Relaxed structures from a DFT study of these cases:
- a Si dangling bond (backed by two O and one Ge) with added H near the interface of SiO2 on Ge(001)
- a Si dangling bond (backed by two O and one Ge) near the interface of SiO2 on Ge(001)

They can include metastable forms and reference structures, such as a clean host or a free molecule. Learned potentials proposed many of the starting structures, and made any amorphous part.

A periodic cell (Ge96H5O71Si30, charge -1), relaxed in r2SCAN:
202
Lattice="11.3532 0 0 0 11.3532 0 -0.0758 -0.4005 28.642" pbc="T T T"
O 11.336 5.731 0.351
O 5.655 11.242 0.353
Ge 9.803 10.151 0.638
Ge 6.949 6.896 0.775
Ge 10.27 4.416 0.888
Ge 6.692 1.148 1.049
Ge 1.99 1.901 1.036
Ge 3.624 3.753 0.985
Ge 4.505 10.084 1.033
Ge 1.125 6.833 1.145
Ge 11.158 8.624 2.143
Ge 8.424 5.502 2.151
Ge 2.844 0.005 2.316
Ge 0.054 2.769 2.28
Ge 5.434 2.786 2.309
Ge 5.663 8.373 2.29
Ge 8.436 11.315 2.282
Ge 2.707 5.507 2.414
Ge 6.99 4.15 3.626
Ge 9.814 7.06 3.573
Ge 1.327 9.919 3.601
Ge 9.893 1.375 3.659
Ge 4.195 6.986 3.691
Ge 7.091 9.81 3.715
Ge 4.219 1.316 3.843
Ge 1.321 4.15 3.865
Ge 8.407 2.755 5.045
Ge 2.741 8.472 5.006
Ge 11.293 -0.065 5.092
Ge 5.626 5.576 5.103
Ge 11.221 5.657 5.095
Ge 8.473 8.393 5.131
Ge 2.769 2.722 5.222
Ge 5.66 11.223 5.16
Ge 9.78 4.208 6.467
Ge 7.023 6.994 6.54
Ge 1.342 7.088 6.469
Ge 4.165 9.823 6.519
Ge 9.892 9.844 6.525
Ge 1.331 1.317 6.583
Ge 7.065 1.324 6.551
Ge 4.21 4.166 6.562
Ge 11.191 2.782 7.85
Ge 2.76 5.666 7.851
Ge 5.59 8.4 7.934
Ge 8.471 -0.11 7.957
Ge 5.624 2.731 7.987
Ge 8.432 5.585 7.971
Ge 11.291 8.431 7.968
Ge 2.761 11.236 7.978
Ge 1.139 4.389 9.113
Ge 9.895 1.333 9.349
Ge 4.259 1.227 9.401
Ge 7.05 4.145 9.403
Ge 4.193 6.971 9.366
Ge 9.841 7.022 9.395
Ge 1.355 9.824 9.41
Ge 7.037 9.795 9.36
H 2.061 3.386 10.105
Ge 11.297 -0.074 10.803
Ge 8.463 2.686 10.784
Ge 5.6 5.531 10.809
Ge 11.245 5.599 10.773
Ge 2.799 8.394 10.782
Ge 8.409 8.405 10.806
Ge 5.638 11.162 10.801
Ge 3.011 2.426 11.078
Ge 7.062 1.238 12.196
Ge 9.915 4.063 12.192
Ge 1.396 6.968 12.174
Ge 7.011 6.962 12.247
Ge 9.843 9.866 12.192
Ge 4.3 4.072 12.305
Ge 4.202 9.775 12.255
Ge 1.38 1.187 12.367
Ge -0.022 8.477 13.513
Ge 2.798 5.5 13.593
Ge 8.467 5.483 13.562
Ge 8.419 -0.144 13.703
Ge 5.721 2.626 13.666
Ge 11.304 2.66 13.714
Ge 5.57 8.345 13.712
Ge 2.761 11.097 13.749
Ge 9.939 6.973 14.803
Ge 4.2 1.245 15.043
Ge 7.155 4.041 15.056
Ge 1.332 4.187 15.071
Ge 4.131 6.917 15.121
Ge 6.973 9.769 15.146
Ge 9.859 1.238 15.171
Ge 1.373 9.682 15.193
Ge 0.357 6.135 16.23
Ge 3.05 2.979 16.289
Ge 5.503 5.271 16.33
Ge 8.696 8.436 16.258
Ge 2.231 7.763 16.418
Ge 5.542 -0.124 16.546
Ge 8.855 3.024 16.491
Ge 11.018 10.87 16.514
H 9.982 4.037 16.682
O 4.239 4.157 16.89
O 9.923 9.532 16.875
O 6.644 0.974 17.398
O 2.44 2.316 17.834
O 6.433 5.662 17.811
O 10.813 6.017 17.781
O 8.261 7.614 17.756
H 2.535 8.071 17.883
O 4.598 10.438 17.857
O 5.702 8.088 18.132
O 11.28 -0.022 18.224
O 8.403 2.674 18.186
Si 6.927 7.064 18.454
Si 7.049 1.922 18.645
O 1.254 4.492 18.741
Si 5.165 9.375 18.941
O 5.891 2.98 18.997
Si 2.215 3.258 19.12
Si 0.126 5.559 19.174
O 8.931 10.589 19.35
Si 10.536 10.726 19.532
O 3.564 3.926 19.677
O 6.397 9.971 19.777
O 0.8 6.848 19.893
O 11.042 9.234 19.895
O 7.246 1.086 20.01
O 4.041 8.875 19.973
Si 5.076 3.735 20.144
O 10.387 4.864 20.125
O 7.264 7.006 20.061
Si 7.62 10.889 20.235
O 1.601 2.396 20.345
O 5.593 5.207 20.482
O 10.84 0.355 20.785
Si 0.482 8.168 20.772
O 9.528 2.604 21.244
Si 6.878 5.872 21.161
Si 9.562 4.22 21.341
O 8.059 4.783 21.294
O 1.844 8.867 21.309
Si 3.386 8.39 21.357
O 3.365 6.765 21.48
O 5.122 2.96 21.569
O 1.67 4.539 21.839
O 7.876 10.619 21.801
Si 10.438 1.432 21.91
Si 1.614 2.892 21.89
O 11.048 7.659 22.102
Si 2.664 5.682 22.471
O 0.362 2.16 22.576
O 4.171 9.079 22.596
O 10.304 4.6 22.735
O 6.477 6.389 22.655
O 2.885 2.42 22.755
Si 4.255 3.263 22.905
O 9.676 0.657 23.111
O 3.869 4.826 23.149
Si 8.184 0.054 23.178
O 7.179 1.303 23.385
O 1.763 6.569 23.485
O 4.865 0.143 23.553
Si 0.361 7.398 23.563
Si 4.336 10.013 23.91
O 5.098 2.72 24.15
O 8.325 5.361 24.144
Si 5.803 1.273 24.227
Si 9.91 5.153 24.196
Si 7.048 6.322 24.181
O 0.621 8.844 24.221
O 7.95 10.369 24.389
O 10.683 6.547 24.459
O 7.515 7.809 24.57
O 2.889 10.206 24.585
O 5.464 9.386 24.9
Si 7.063 9.246 25.14
Si 1.615 9.517 25.288
O 10.227 4.138 25.415
O 6.114 5.715 25.378
O 6.102 1.004 25.8
O 8.307 2.444 26.054
O 2.197 8.344 26.239
O 0.771 10.594 26.161
Si 9.204 3.69 26.592
H 9.66 8.043 26.595
O 7.457 9.3 26.716
Si 6.889 2.054 26.757
O 6.014 3.436 26.845
Si 6.529 4.979 26.788
O 8.16 4.914 26.92
Si 8.645 8.547 27.547
Si 2.433 8.395 27.834
Si 0.779 10.892 27.761
O 9.944 3.253 27.948
O 1.635 0.886 28.009
O 5.93 5.763 28.078
O 7.24 1.465 28.201
H 3.89 3.741 28.197
O 3.938 8.856 28.177
O 2.069 6.956 28.431
O 1.444 9.553 28.446
O 10.708 -0.296 28.501
O 8.092 7.372 28.486

A periodic cell (Ge96H5O71Si30, net moment 1 μB), relaxed in r2SCAN:
202
Lattice="11.3532 0 0 0 11.3532 0 -0.0758 -0.4005 28.642" pbc="T T T"
O 11.326 5.682 0.366
O 5.636 11.195 0.371
Ge 9.823 10.105 0.63
Ge 6.918 6.852 0.809
Ge 10.256 4.364 0.876
Ge 6.693 1.099 1.04
Ge 3.644 3.687 1.041
Ge 4.499 10.023 1.047
Ge 2 1.843 1.093
Ge 1.127 6.786 1.134
Ge 11.163 8.569 2.148
Ge 8.421 5.456 2.162
Ge 0.041 2.725 2.28
Ge 5.466 2.723 2.349
Ge 5.638 8.314 2.332
Ge 8.432 11.258 2.27
Ge 2.703 5.466 2.416
Ge 2.849 11.283 2.357
Ge 9.81 7.016 3.581
Ge 1.322 9.836 3.638
Ge 9.894 1.314 3.651
Ge 7.011 4.105 3.672
Ge 4.173 6.918 3.733
Ge 7.086 9.764 3.719
Ge 4.231 1.255 3.854
Ge 1.3 4.12 3.852
Ge 8.468 2.716 5.083
Ge 11.218 5.621 5.112
Ge 8.463 8.346 5.136
Ge 2.741 8.405 5.075
Ge 11.28 11.229 5.102
Ge 2.737 2.661 5.172
Ge 5.606 5.503 5.153
Ge 5.67 11.179 5.179
Ge 7.11 1.27 6.543
Ge 9.837 4.171 6.53
Ge 1.315 7.027 6.53
Ge 4.173 9.786 6.539
Ge 9.879 9.791 6.537
Ge 1.32 1.268 6.566
Ge 7.018 6.948 6.553
Ge 4.078 4.005 6.713
H 3.207 3.082 7.822
Ge 11.287 2.756 7.935
Ge 5.606 8.381 7.947
Ge 5.717 2.667 8.005
Ge 2.732 5.64 7.98
Ge 8.447 5.567 7.984
Ge 11.29 8.421 7.993
Ge 2.773 11.226 7.965
Ge 8.49 11.213 7.969
Ge 4.221 1.271 9.387
Ge 9.892 1.325 9.353
Ge 7.068 4.146 9.422
Ge 1.353 4.159 9.386
Ge 4.206 6.995 9.395
Ge 9.869 6.98 9.414
Ge 1.363 9.835 9.413
Ge 7.024 9.8 9.365
Ge 11.29 -0.063 10.797
Ge 2.786 2.704 10.787
Ge 8.479 2.693 10.803
Ge 5.608 5.551 10.807
Ge 11.29 5.55 10.825
Ge 2.796 8.413 10.802
Ge 8.427 8.409 10.809
Ge 5.612 11.19 10.81
Ge 7.051 1.258 12.195
Ge 4.212 4.104 12.212
Ge 9.895 4.089 12.232
Ge 1.382 7 12.195
Ge 7.004 6.987 12.239
Ge 9.828 9.896 12.185
Ge 1.363 1.309 12.259
Ge 4.196 9.803 12.266
Ge 11.3 8.509 13.506
Ge 5.655 2.657 13.604
Ge 2.805 5.547 13.591
Ge 8.445 5.518 13.571
Ge 2.752 -0.148 13.681
Ge 8.414 -0.105 13.708
Ge 11.301 2.7 13.72
Ge 5.578 8.383 13.714
Ge 9.922 7.003 14.809
Ge 4.189 1.287 15.044
Ge 7.078 4.072 15.007
Ge 1.345 4.231 15.069
Ge 4.14 6.959 15.118
Ge 1.345 9.773 15.118
Ge 9.853 1.284 15.171
Ge 6.982 9.801 15.15
Ge 0.375 6.195 16.205
Ge 3.05 3.023 16.305
Ge 5.49 5.312 16.343
Ge 8.703 8.473 16.276
Ge 8.795 3.075 16.44
Ge 2.233 7.864 16.362
Ge 5.536 -0.102 16.533
Ge 11.02 10.925 16.517
H 9.87 4.148 16.6
O 9.974 9.543 16.844
O 4.221 4.213 16.915
O 6.639 1 17.373
O 2.436 2.337 17.831
O 6.481 5.694 17.78
O 10.849 6.061 17.757
O 8.274 7.676 17.783
H 2.521 8.195 17.824
O 4.591 10.445 17.828
O 8.373 2.726 18.136
O 5.698 8.098 18.125
O 11.293 0.006 18.224
Si 6.938 7.095 18.46
Si 7.041 1.95 18.623
O 1.261 4.517 18.725
Si 5.164 9.393 18.929
O 5.869 2.987 18.983
Si 2.203 3.275 19.124
Si 0.138 5.588 19.161
O 8.944 10.605 19.332
Si 10.548 10.744 19.533
O 3.553 3.922 19.697
O 6.405 10.007 19.736
O 0.812 6.871 19.887
O 11.057 9.252 19.884
O 7.271 1.114 19.98
O 4.048 8.898 19.969
Si 5.073 3.745 20.143
O 10.382 4.898 20.097
O 7.261 7.028 20.065
Si 7.631 10.914 20.213
O 1.565 2.417 20.336
O 5.594 5.224 20.445
O 10.846 0.366 20.788
Si 0.492 8.188 20.771
O 9.545 2.624 21.214
Si 6.873 5.878 21.15
Si 9.565 4.239 21.316
O 8.058 4.792 21.27
O 1.854 8.886 21.309
Si 3.393 8.402 21.353
O 3.366 6.776 21.469
O 5.147 2.987 21.574
O 1.663 4.556 21.835
O 7.871 10.643 21.781
Si 10.438 1.452 21.905
Si 1.606 2.909 21.884
O 11.052 7.681 22.098
Si 2.663 5.696 22.464
O 0.36 2.177 22.582
O 6.465 6.372 22.649
O 4.183 9.078 22.596
O 2.891 2.43 22.722
O 10.298 4.616 22.716
Si 4.256 3.276 22.898
O 9.662 0.683 23.101
O 3.865 4.837 23.145
Si 8.176 0.067 23.166
O 7.164 1.307 23.385
O 1.764 6.585 23.478
O 4.853 0.145 23.55
Si 0.358 7.406 23.561
Si 4.339 10.011 23.911
O 8.317 5.353 24.141
Si 5.787 1.276 24.223
O 5.083 2.724 24.151
Si 9.904 5.154 24.182
Si 7.041 6.314 24.174
O 0.611 8.845 24.239
O 10.678 6.546 24.448
O 7.953 10.369 24.371
O 7.51 7.805 24.55
O 2.892 10.193 24.591
O 5.471 9.393 24.903
Si 7.072 9.243 25.125
Si 1.622 9.505 25.297
O 10.215 4.135 25.403
O 6.114 5.715 25.385
O 6.084 1.002 25.798
O 8.288 2.441 26.052
O 2.208 8.325 26.24
O 0.79 10.577 26.193
Si 9.193 3.685 26.579
H 9.613 7.895 26.633
O 7.482 9.28 26.702
Si 6.873 2.046 26.755
Si 6.525 4.973 26.79
O 6.006 3.432 26.857
O 8.158 4.912 26.933
Si 8.628 8.498 27.557
Si 2.436 8.346 27.832
Si 0.806 10.856 27.793
O 9.935 3.227 27.931
O 1.672 0.841 28.064
O 5.924 5.752 28.087
O 7.216 1.44 28.198
H 3.917 3.639 28.246
O 3.943 8.782 28.201
O 2.049 6.903 28.408
O 10.741 -0.325 28.549
O 1.46 9.505 28.467
O 8.032 7.425 28.589

A periodic cell (Ge96H5O71Si30, net moment 1 μB), relaxed in r2SCAN:
202
Lattice="11.3532 0 0 0 11.3532 0 -0.0758 -0.4005 28.642" pbc="T T T"
O 11.318 5.715 0.357
O 5.639 11.224 0.353
Ge 9.805 10.133 0.623
Ge 6.926 6.878 0.787
Ge 10.255 4.395 0.878
Ge 6.683 1.129 1.038
Ge 3.618 3.722 1.009
Ge 4.496 10.062 1.03
Ge 1.981 1.876 1.062
Ge 1.116 6.814 1.136
Ge 8.412 5.481 2.149
Ge 11.152 8.603 2.137
Ge 2.841 -0.025 2.333
Ge 0.04 2.755 2.281
Ge 5.43 2.753 2.324
Ge 5.643 8.353 2.298
Ge 8.425 11.29 2.267
Ge 2.692 5.487 2.414
Ge 9.881 1.349 3.648
Ge 6.983 4.129 3.627
Ge 9.802 7.043 3.566
Ge 1.315 9.886 3.607
Ge 4.176 6.962 3.694
Ge 7.082 9.791 3.709
Ge 4.21 1.291 3.856
Ge 1.308 4.132 3.865
Ge 8.406 2.733 5.048
Ge 2.733 8.449 5.026
Ge 5.619 5.559 5.103
Ge 11.207 5.64 5.09
Ge 8.466 8.379 5.126
Ge 11.286 11.271 5.09
Ge 2.762 2.709 5.222
Ge 5.656 11.2 5.165
Ge 7.059 1.305 6.549
Ge 9.773 4.192 6.466
Ge 7.017 6.981 6.534
Ge 1.325 7.059 6.476
Ge 4.159 9.804 6.524
Ge 9.884 9.828 6.522
Ge 1.325 1.301 6.579
Ge 4.207 4.149 6.562
Ge 11.188 2.762 7.855
Ge 2.77 5.653 7.865
Ge 5.59 8.387 7.937
Ge 5.627 2.72 7.981
Ge 8.422 5.574 7.967
Ge 11.286 8.422 7.97
Ge 2.754 11.223 7.973
Ge 8.472 11.232 7.957
Ge 1.115 4.394 9.114
Ge 4.261 1.212 9.384
Ge 9.885 1.326 9.354
Ge 7.046 4.136 9.4
Ge 4.193 6.972 9.375
Ge 9.832 7.011 9.39
Ge 1.353 9.818 9.409
Ge 7.034 9.789 9.356
H 2.057 3.396 10.097
Ge 11.295 -0.074 10.795
Ge 8.466 2.692 10.789
Ge 5.609 5.537 10.802
Ge 11.243 5.612 10.795
Ge 2.802 8.4 10.787
Ge 8.417 8.413 10.805
Ge 5.649 11.166 10.805
Ge 3.027 2.429 11.064
Ge 7.068 1.246 12.201
Ge 9.915 4.07 12.2
Ge 1.402 6.982 12.181
Ge 7.014 6.969 12.239
Ge 9.842 9.877 12.19
Ge 1.368 1.201 12.349
Ge 4.301 4.086 12.293
Ge 4.208 9.783 12.255
Ge -0.024 8.491 13.511
Ge 2.808 5.513 13.592
Ge 8.474 5.498 13.563
Ge 8.428 -0.128 13.711
Ge 5.726 2.639 13.667
Ge 11.31 2.678 13.718
Ge 5.584 8.362 13.711
Ge 2.773 11.126 13.74
Ge 9.942 6.988 14.805
Ge 4.21 1.261 15.051
Ge 7.154 4.058 15.05
Ge 1.348 4.202 15.073
Ge 4.147 6.93 15.114
Ge 6.986 9.782 15.15
Ge 9.866 1.258 15.176
Ge 1.37 9.711 15.171
Ge 0.377 6.159 16.216
Ge 3.061 2.995 16.301
Ge 5.514 5.288 16.337
Ge 8.709 8.452 16.268
Ge 2.248 7.798 16.398
Ge 5.555 -0.113 16.546
Ge 8.855 3.049 16.487
Ge 11.031 10.896 16.522
H 9.969 4.076 16.67
O 4.244 4.181 16.892
O 9.957 9.537 16.855
O 6.657 0.989 17.384
O 2.445 2.324 17.833
O 6.468 5.677 17.796
O 10.84 6.035 17.762
O 8.278 7.642 17.768
O 4.605 10.438 17.839
H 2.547 8.111 17.86
O 5.709 8.091 18.125
O 11.292 -0.006 18.226
O 8.4 2.697 18.173
Si 6.942 7.08 18.459
Si 7.052 1.935 18.64
O 1.258 4.499 18.729
Si 5.173 9.38 18.935
O 5.886 2.985 18.988
Si 2.214 3.265 19.124
Si 0.136 5.571 19.166
O 8.943 10.602 19.34
Si 10.547 10.736 19.536
O 3.564 3.928 19.677
O 6.41 9.985 19.755
O 0.81 6.859 19.883
O 11.053 9.241 19.883
O 7.258 1.097 20
O 4.049 8.884 19.966
Si 5.078 3.743 20.14
O 10.385 4.883 20.106
O 7.272 7.018 20.063
Si 7.631 10.9 20.228
O 1.593 2.405 20.343
O 5.598 5.22 20.455
O 10.85 0.358 20.79
Si 0.49 8.177 20.767
O 9.543 2.613 21.226
Si 6.879 5.874 21.153
Si 9.566 4.228 21.326
O 8.06 4.784 21.279
O 1.852 8.877 21.302
Si 3.392 8.398 21.352
O 3.368 6.773 21.473
O 5.135 2.979 21.569
O 1.671 4.549 21.833
O 7.88 10.627 21.793
Si 10.443 1.442 21.909
Si 1.615 2.901 21.89
O 11.053 7.669 22.094
Si 2.666 5.692 22.467
O 0.365 2.17 22.58
O 6.472 6.38 22.648
O 4.177 9.085 22.591
O 2.892 2.428 22.742
O 10.302 4.608 22.724
Si 4.26 3.275 22.902
O 9.671 0.672 23.107
O 3.87 4.836 23.148
Si 8.184 0.06 23.174
O 7.172 1.303 23.384
O 1.764 6.58 23.479
O 4.856 0.148 23.553
Si 0.359 7.404 23.557
Si 4.336 10.015 23.908
O 5.098 2.727 24.148
O 8.321 5.357 24.141
Si 5.796 1.277 24.223
Si 9.907 5.155 24.186
Si 7.046 6.319 24.173
O 0.612 8.848 24.224
O 10.679 6.549 24.449
O 7.954 10.371 24.384
O 7.514 7.809 24.553
O 2.889 10.198 24.589
O 5.468 9.391 24.898
Si 7.067 9.244 25.128
Si 1.613 9.512 25.289
O 10.22 4.141 25.41
O 6.113 5.72 25.378
O 6.091 1.007 25.799
O 8.293 2.449 26.052
O 2.19 8.334 26.239
O 0.776 10.587 26.175
Si 9.195 3.693 26.583
H 9.634 7.958 26.611
O 7.464 9.281 26.707
Si 6.876 2.057 26.754
Si 6.524 4.981 26.785
O 6.005 3.44 26.851
O 8.156 4.918 26.929
Si 8.633 8.517 27.546
Si 2.427 8.373 27.83
Si 0.787 10.876 27.774
O 9.934 3.242 27.939
O 1.647 0.866 28.037
O 5.921 5.766 28.078
O 7.224 1.464 28.2
H 3.893 3.689 28.219
O 3.933 8.827 28.183
O 2.059 6.934 28.426
O 10.72 -0.304 28.526
O 8.066 7.402 28.549
O 1.444 9.532 28.457

A periodic cell (Ge96H5O71Si30, charge +1), relaxed in r2SCAN:
202
Lattice="11.3532 0 0 0 11.3532 0 -0.0758 -0.4005 28.642" pbc="T T T"
O 0.015 5.691 0.348
O 5.663 11.223 0.354
Ge 9.828 10.128 0.613
Ge 6.956 6.87 0.785
Ge 10.29 4.381 0.858
Ge 6.71 1.124 1.035
Ge 3.658 3.709 1.023
Ge 4.522 10.054 1.016
Ge 2.017 1.863 1.072
Ge 1.148 6.802 1.132
Ge 8.458 5.472 2.132
Ge 11.174 8.588 2.127
Ge 0.064 2.74 2.274
Ge 5.468 2.738 2.343
Ge 5.67 8.347 2.287
Ge 2.873 11.311 2.336
Ge 8.449 11.28 2.264
Ge 2.719 5.476 2.415
Ge 9.91 1.331 3.647
Ge 7.057 4.112 3.621
Ge 9.829 7.03 3.565
Ge 1.339 9.865 3.602
Ge 4.209 6.953 3.681
Ge 7.103 9.783 3.703
Ge 4.232 1.28 3.863
Ge 1.33 4.118 3.856
Ge 2.77 8.438 5.025
Ge 8.466 2.719 5.079
Ge 5.69 5.562 5.061
Ge 11.229 5.613 5.088
Ge 8.491 8.371 5.117
Ge 11.309 11.25 5.086
Ge 2.772 2.7 5.223
Ge 5.681 11.193 5.162
Ge 4.3 4.123 6.495
Ge 9.831 4.185 6.519
Ge 7.055 6.973 6.532
Ge 1.321 7.06 6.464
Ge 4.186 9.8 6.521
Ge 9.905 9.807 6.525
Ge 1.349 1.27 6.579
Ge 7.082 1.291 6.551
Ge 3.024 5.811 7.712
Ge 11.21 2.683 7.906
Ge 5.634 8.401 7.924
Ge 5.647 2.705 7.983
Ge 8.435 5.558 7.98
Ge 11.301 8.41 7.992
Ge 2.77 11.202 7.97
Ge 8.473 11.204 7.953
H 2.104 4.806 8.661
Ge 4.197 1.266 9.376
Ge 9.851 1.282 9.377
Ge 7.049 4.129 9.409
Ge 4.262 7.029 9.418
Ge 9.86 6.971 9.399
Ge 1.356 9.822 9.419
Ge 7.031 9.803 9.368
Ge 1.113 3.88 9.622
Ge 11.276 -0.09 10.811
Ge 8.453 2.683 10.807
Ge 5.615 5.531 10.816
Ge 2.788 8.404 10.805
Ge 8.423 8.395 10.814
Ge 5.609 11.198 10.802
Ge 2.792 2.613 10.882
Ge 11.24 5.568 10.885
Ge 7.04 1.249 12.21
Ge 4.205 4.101 12.233
Ge 1.396 6.987 12.218
Ge 9.817 9.875 12.203
Ge 1.334 1.244 12.322
Ge 9.859 4.061 12.264
Ge 6.999 6.974 12.253
Ge 4.194 9.797 12.264
Ge 11.297 8.493 13.521
Ge 5.644 2.643 13.621
Ge 2.799 5.529 13.62
Ge 8.425 5.505 13.6
Ge 2.751 -0.19 13.72
Ge 8.402 -0.121 13.721
Ge 11.281 2.679 13.748
Ge 5.573 8.378 13.72
Ge 9.917 6.986 14.821
Ge 7.065 4.054 15.03
Ge 4.181 1.272 15.062
Ge 1.332 4.21 15.087
Ge 4.136 6.953 15.132
Ge 1.338 9.744 15.149
Ge 9.833 1.265 15.194
Ge 6.974 9.79 15.166
Ge 0.364 6.174 16.223
Ge 3.036 3.004 16.325
Ge 8.696 8.457 16.286
Ge 5.481 5.302 16.358
Ge 2.226 7.837 16.389
Ge 8.784 3.062 16.464
Ge 11.012 10.911 16.534
Ge 5.534 -0.109 16.552
H 9.864 4.132 16.607
O 9.974 9.522 16.845
O 4.199 4.212 16.91
O 6.633 1.004 17.376
O 2.43 2.323 17.849
O 6.473 5.68 17.788
O 10.831 6.041 17.762
O 8.27 7.654 17.785
H 2.521 8.166 17.849
O 4.588 10.433 17.835
O 5.696 8.087 18.122
O 11.291 -0.001 18.231
O 8.363 2.719 18.155
Si 6.931 7.083 18.469
Si 7.025 1.945 18.64
O 1.242 4.499 18.727
Si 5.165 9.379 18.936
O 5.855 2.986 18.99
Si 2.196 3.269 19.141
Si 0.126 5.575 19.171
O 8.944 10.616 19.336
Si 10.548 10.742 19.547
O 3.546 3.935 19.689
O 6.414 9.991 19.73
O 0.803 6.865 19.879
O 11.05 9.246 19.885
O 7.25 1.103 19.99
O 4.051 8.884 19.974
O 10.368 4.889 20.102
O 7.258 7.019 20.07
Si 5.059 3.746 20.153
Si 7.629 10.907 20.221
O 1.575 2.41 20.358
O 5.588 5.222 20.454
O 10.853 0.365 20.796
Si 0.488 8.181 20.77
O 9.539 2.615 21.224
Si 6.869 5.871 21.16
Si 9.556 4.23 21.325
O 8.048 4.781 21.278
O 1.851 8.88 21.301
Si 3.39 8.397 21.36
O 3.363 6.773 21.48
O 5.124 2.984 21.58
O 1.664 4.553 21.846
O 7.869 10.634 21.786
Si 10.438 1.447 21.916
Si 1.605 2.906 21.907
O 11.051 7.673 22.097
Si 2.661 5.695 22.479
O 0.354 2.177 22.596
O 4.175 9.083 22.599
O 10.297 4.616 22.717
O 6.465 6.375 22.656
O 2.883 2.431 22.755
Si 4.251 3.276 22.916
O 9.663 0.671 23.107
Si 8.175 0.06 23.172
O 3.864 4.838 23.161
O 7.166 1.302 23.389
O 1.76 6.587 23.489
O 4.852 0.144 23.565
Si 0.354 7.408 23.562
Si 4.336 10.01 23.917
O 8.317 5.346 24.147
Si 5.792 1.275 24.231
O 5.092 2.725 24.16
Si 9.905 5.157 24.182
Si 7.045 6.313 24.178
O 0.604 8.851 24.234
O 10.67 6.553 24.45
O 7.95 10.365 24.378
O 7.517 7.8 24.56
O 2.891 10.189 24.604
O 5.469 9.384 24.906
Si 7.069 9.239 25.126
Si 1.612 9.506 25.294
O 10.228 4.141 25.404
O 6.118 5.715 25.39
O 6.095 1.005 25.808
O 8.3 2.447 26.051
O 2.184 8.322 26.245
O 0.784 10.58 26.193
Si 9.207 3.689 26.575
H 9.648 7.94 26.604
O 7.479 9.277 26.707
Si 6.886 2.054 26.755
Si 6.537 4.975 26.789
O 6.015 3.436 26.866
O 8.169 4.913 26.939
Si 8.65 8.509 27.533
Si 2.448 8.37 27.829
Si 0.813 10.87 27.788
O 9.955 3.231 27.928
O 1.683 0.855 28.051
O 5.942 5.762 28.089
O 7.246 1.466 28.205
H 3.939 3.671 28.235
O 3.955 8.835 28.166
O 2.109 6.929 28.443
O 1.467 9.523 28.473
O 10.755 -0.301 28.559
O 8.093 7.412 28.565
